Relaxed structures: Pm-3m Ca3PN(100) on Fm-3m SnTe(100)

2 cells of Ca3PN(100) on 2 of SnTe(100), with [001] along [011]; the film is strained by −4.6% and −4.6% in the plane and +1.6% along its normal. The learned potential PET-MAD placed the film on the substrate, for up to three pairs of terminations. DFT then relaxed up to 6 Å on each side of the interface, with the rest of the substrate held and the rest of the film rigid, and the same atoms of each slab alone.

The interface (30 Ca, 10 N, 10 P, 14 Sn and 14 Te atoms), relaxed in r2SCAN+rVV10:
78
Lattice="4.4811 0 0 0 8.9622 0 0 0 60.48" pbc="T T F"
Te 2.231 2.232 7.652
Te 2.231 6.713 7.652
Sn 0 0.02 7.756
Sn 0 4.501 7.756
Sn 2.232 2.244 10.674
Te 4.465 4.472 10.74
Sn 2.232 6.725 10.674
Te 4.465 8.953 10.74
Sn 0 0 13.974
Te 2.24 2.24 13.974
Sn 0 4.481 13.974
Te 2.24 6.722 13.974
Te 0 0 17.142
Sn 2.24 2.24 17.142
Te 0 4.481 17.142
Sn 2.24 6.722 17.142
Sn 0 0 20.311
Te 2.24 2.24 20.311
Sn 0 4.481 20.311
Te 2.24 6.722 20.311
Te 0.003 0.001 23.36
Sn 2.244 6.847 23.44
Sn 2.245 2.235 23.532
Te 0.004 4.466 23.597
Sn 0.006 4.649 26.54
Te 2.246 6.664 26.562
Te 2.247 2.25 26.692
Sn 0.008 0.042 26.875
N 0.009 0.163 28.982
Ca 0.008 2.429 29.166
Ca 2.249 8.336 29.206
P 2.25 2.659 31.32
Ca 0.009 0.158 31.429
Ca 0.01 5.209 31.391
P 2.25 7.149 31.78
Ca 0.01 2.678 33.497
N 0.01 4.923 33.68
N 0.01 0.445 33.762
Ca 2.25 0.472 33.833
Ca 2.251 4.89 33.805
Ca 0.01 7.163 33.955
Ca 0.01 0.443 36.157
P 2.251 2.684 36.157
Ca 0.01 4.924 36.157
P 2.251 7.165 36.157
N 0.01 0.443 38.543
Ca 2.251 0.443 38.543
Ca 0.01 2.684 38.543
N 0.01 4.924 38.543
Ca 2.251 4.924 38.543
Ca 0.01 7.165 38.543
Ca 0.01 0.443 40.929
P 2.251 2.684 40.929
Ca 0.01 4.924 40.929
P 2.251 7.165 40.929
N 0.01 0.443 43.314
Ca 2.251 0.443 43.314
Ca 0.01 2.684 43.314
N 0.01 4.924 43.314
Ca 2.251 4.924 43.314
Ca 0.01 7.165 43.314
Ca 0.01 0.443 45.7
P 2.251 2.684 45.7
Ca 0.01 4.924 45.7
P 2.251 7.165 45.7
Ca 0.009 2.682 47.85
N 0.01 0.442 48.128
Ca 2.25 0.402 48.076
N 0.01 4.922 48.054
Ca 2.251 4.968 48.078
Ca 0.007 7.155 48.341
P 2.248 2.652 50.124
Ca 0.006 0.738 50.448
Ca 0.009 4.498 50.45
P 2.246 7.244 50.492
Ca 0.006 6.84 52.492
Ca 2.248 3.998 52.833
N 0.007 4.739 52.753

The strained slab of Pm-3m Ca3PN(100) alone (30 Ca, 10 N and 10 P atoms), relaxed in r2SCAN+rVV10:
50
Lattice="4.4811 0 0 0 8.9622 0 0 0 38.4" pbc="T T F"
Ca 2.256 8.509 7.308
N 0.015 0.278 7.354
Ca 0.015 2.388 7.656
P 2.256 2.773 9.601
Ca 0.015 0.017 9.676
Ca 0.015 5.218 9.699
P 2.256 7.134 9.993
Ca 0.015 2.674 11.771
N 0.016 0.443 12.044
N 0.016 4.926 11.984
Ca 2.256 0.467 12.08
Ca 2.256 4.893 12.077
Ca 0.016 7.163 12.26
Ca 0.016 0.446 14.43
P 2.257 2.687 14.43
Ca 0.016 4.927 14.43
P 2.257 7.168 14.43
N 0.016 0.446 16.816
Ca 2.257 0.446 16.816
Ca 0.016 2.687 16.816
N 0.016 4.927 16.816
Ca 2.257 4.927 16.816
Ca 0.016 7.168 16.816
Ca 0.016 0.446 19.201
P 2.257 2.687 19.201
Ca 0.016 4.927 19.201
P 2.257 7.168 19.201
N 0.016 0.446 21.587
Ca 2.257 0.446 21.587
Ca 0.016 2.687 21.587
N 0.016 4.927 21.587
Ca 2.257 4.927 21.587
Ca 0.016 7.168 21.587
Ca 0.016 0.446 23.973
P 2.257 2.687 23.973
Ca 0.016 4.927 23.973
P 2.257 7.168 23.973
Ca 0.016 2.685 26.123
Ca 2.257 0.406 26.349
N 0.016 4.926 26.326
N 0.016 0.445 26.401
Ca 2.257 4.971 26.35
Ca 0.014 7.158 26.613
P 2.254 2.655 28.397
Ca 0.013 0.741 28.72
Ca 0.015 4.501 28.723
P 2.253 7.247 28.765
Ca 0.013 6.844 30.764
N 0.013 4.742 31.026
Ca 2.255 4.001 31.106

The interface (30 Ca, 10 N, 10 P, 14 Sn and 14 Te atoms), relaxed in r2SCAN+rVV10:
78
Lattice="4.4811 0 0 0 8.9622 0 0 0 60.48" pbc="T T F"
Te 2.231 2.232 7.468
Te 2.231 6.713 7.468
Sn 0 0.02 7.572
Sn 0 4.501 7.572
Sn 2.232 2.244 10.49
Sn 2.232 6.725 10.49
Te 4.465 4.472 10.555
Te 4.465 8.953 10.555
Sn 0 0 13.789
Te 2.24 2.24 13.789
Sn 0 4.481 13.789
Te 2.24 6.722 13.789
Te 0 0 16.958
Sn 2.24 2.24 16.958
Te 0 4.481 16.958
Sn 2.24 6.722 16.958
Sn 0 0 20.127
Te 2.24 2.24 20.127
Sn 0 4.481 20.127
Te 2.24 6.722 20.127
Sn 2.249 2.182 23.17
Sn 2.248 6.779 23.249
Te 0.006 8.958 23.172
Te 0.005 4.441 23.399
Te 2.256 7.175 26.217
Sn 0 4.681 26.479
Sn 0.009 0.083 27.123
Te 2.258 3.053 27.869
Ca 2.239 6.127 29.168
P 4.48 8.011 29.474
Ca 4.478 1.854 30.425
Ca 2.239 8.526 31.287
N 2.235 1.786 31.425
N 2.238 6.033 31.463
Ca 4.478 6.339 31.862
Ca 2.238 3.876 32.166
Ca 2.234 1.475 33.862
P 4.478 4.04 34.099
Ca 2.237 6.293 34.065
P 4.476 8.347 34.082
N 2.236 1.686 36.364
Ca 4.477 1.686 36.364
Ca 2.236 3.926 36.364
N 2.236 6.167 36.364
Ca 4.477 6.167 36.364
Ca 2.236 8.407 36.364
Ca 2.236 1.686 38.75
P 4.477 3.926 38.75
Ca 2.236 6.167 38.75
P 4.477 8.407 38.75
N 2.236 1.686 41.136
Ca 4.477 1.686 41.136
Ca 2.236 3.926 41.136
N 2.236 6.167 41.136
Ca 4.477 6.167 41.136
Ca 2.236 8.407 41.136
Ca 2.236 1.686 43.522
P 4.477 3.926 43.522
Ca 2.236 6.167 43.522
P 4.477 8.407 43.522
N 2.236 1.686 45.908
Ca 4.477 1.686 45.908
Ca 2.236 3.926 45.908
N 2.236 6.167 45.908
Ca 4.477 6.167 45.908
Ca 2.236 8.407 45.908
P 4.473 3.881 48.132
P 4.476 8.491 48.115
Ca 2.234 1.818 48.229
Ca 2.231 5.97 48.399
Ca 2.236 8.374 50.059
Ca 4.476 1.887 50.446
N 2.236 1.542 50.756
N 2.233 6.302 50.842
Ca 2.236 4.048 50.95
Ca 4.477 6.23 51.733
P 4.473 3.565 52.775
Ca 2.233 1.889 53.049

The strained slab of Pm-3m Ca3PN(100) alone (30 Ca, 10 N and 10 P atoms), relaxed in r2SCAN+rVV10:
50
Lattice="4.4811 0 0 0 8.9622 0 0 0 38.4" pbc="T T F"
Ca 2.238 6.384 7.238
P 4.479 8.023 7.54
Ca 4.479 1.685 8.618
Ca 2.239 8.498 9.397
N 2.239 1.794 9.465
N 2.239 5.986 9.492
Ca 4.479 6.324 9.85
Ca 2.239 3.866 10.25
Ca 2.237 1.48 11.956
Ca 2.238 6.271 12.124
P 4.478 8.34 12.142
P 4.479 4.003 12.189
N 2.238 1.669 14.43
Ca 4.478 1.669 14.43
Ca 2.238 3.909 14.43
N 2.238 6.15 14.43
Ca 4.478 6.15 14.43
Ca 2.238 8.39 14.43
Ca 2.238 1.669 16.816
P 4.478 3.909 16.816
Ca 2.238 6.15 16.816
P 4.478 8.39 16.816
N 2.238 1.669 19.202
Ca 4.478 1.669 19.202
Ca 2.238 3.909 19.202
N 2.238 6.15 19.202
Ca 4.478 6.15 19.202
Ca 2.238 8.39 19.202
Ca 2.238 1.669 21.588
P 4.478 3.909 21.588
Ca 2.238 6.15 21.588
P 4.478 8.39 21.588
N 2.238 1.669 23.974
Ca 4.478 1.669 23.974
Ca 2.238 3.909 23.974
N 2.238 6.15 23.974
Ca 4.478 6.15 23.974
Ca 2.238 8.39 23.974
P 4.475 3.864 26.198
P 4.478 8.474 26.181
Ca 2.236 1.801 26.295
Ca 2.233 5.953 26.465
Ca 2.238 8.357 28.125
Ca 4.478 1.87 28.512
N 2.238 1.525 28.822
N 2.235 6.285 28.908
Ca 2.238 4.031 29.015
Ca 4.479 6.213 29.799
P 4.475 3.548 30.841
Ca 2.234 1.872 31.115
